Relaxed structures from a DFT study of gaseous AlHPh; name: hydrido(phenyl)aluminium

They can include metastable forms and fragments. An ion may have rearranged or come apart. Learned potentials proposed many of the starting structures.

The neutral form of AlHPh (1 Al, 6 C and 6 H atoms, doublet), relaxed in ωB97X-D3(BJ):
13
pbc="F F F"
Al 0.643 -1.831 2.289
H 1.73 -1.211 3.297
C -0.777 -1.104 -0.216
C -1.095 -0.272 -1.29
C -0.479 0.976 -1.408
C 0.45 1.39 -0.451
C 0.762 0.552 0.622
C 0.157 -0.712 0.763
H -1.268 -2.081 -0.139
H -1.824 -0.596 -2.039
H -0.726 1.631 -2.25
H 0.932 2.368 -0.542
H 1.494 0.891 1.364

The cation of AlHPh (1 Al, 6 C and 6 H atoms, charge +1, singlet), relaxed in ωB97X-D3(BJ):
13
pbc="F F F"
Al -1.588 -0.74 2.249
H -2.454 -1.141 3.477
C -0.729 -0.899 -0.477
C 0.049 -0.531 -1.571
C 1.013 0.472 -1.433
C 1.207 1.117 -0.208
C 0.434 0.759 0.893
C -0.545 -0.255 0.769
H -1.479 -1.687 -0.604
H -0.094 -1.028 -2.534
H 1.623 0.757 -2.295
H 1.962 1.9 -0.112
H 0.6 1.275 1.845

The anion of AlHPh (1 Al, 6 C and 6 H atoms, charge -1, singlet), relaxed in ωB97X-D3(BJ):
13
pbc="F F F"
Al -0.381 -1.707 2.626
H -2.056 -1.44 2.664
C 1.215 -0.468 0.369
C 1.481 0.27 -0.792
C 0.436 0.913 -1.462
C -0.866 0.806 -0.959
C -1.108 0.062 0.203
C -0.081 -0.6 0.909
H 2.049 -0.965 0.882
H 2.505 0.344 -1.177
H 0.633 1.493 -2.37
H -1.693 1.305 -1.477
H -2.133 -0.014 0.583

The neutral form of AlPh (1 Al, 6 C and 5 H atoms, singlet), relaxed in ωB97X-D3(BJ):
12
pbc="F F F"
Al 3.057 1.11 -0.725
C 0.657 0.667 0.968
C -0.618 0.206 1.274
C -1.347 -0.49 0.317
C -0.8 -0.721 -0.941
C 0.476 -0.254 -1.233
C 1.237 0.451 -0.289
H 1.209 1.21 1.735
H -1.045 0.386 2.255
H -2.342 -0.853 0.55
H -1.369 -1.265 -1.688
H 0.884 -0.448 -2.224

The cation of AlPh (1 Al, 6 C and 5 H atoms, charge +1, doublet), relaxed in ωB97X-D3(BJ):
12
pbc="F F F"
Al 0.774 0.563 3.093
C 0.214 1.308 0.366
C -0.118 1.055 -0.958
C -0.346 -0.25 -1.38
C -0.245 -1.319 -0.495
C 0.086 -1.091 0.833
C 0.311 0.226 1.245
H 0.391 2.329 0.689
H -0.2 1.879 -1.657
H -0.606 -0.438 -2.416
H -0.424 -2.332 -0.837
H 0.162 -1.929 1.518

The anion of AlPh (1 Al, 6 C and 5 H atoms, charge -1, doublet), relaxed in ωB97X-D3(BJ):
12
pbc="F F F"
Al -2.711 -0.589 -1.947
C -0.148 0.758 -1.091
C 0.966 1.007 -0.302
C 1.191 0.261 0.854
C 0.277 -0.736 1.193
C -0.831 -0.973 0.39
C -1.094 -0.24 -0.784
H -0.289 1.364 -1.987
H 1.668 1.789 -0.585
H 2.06 0.452 1.478
H 0.434 -1.33 2.091
H -1.522 -1.763 0.689
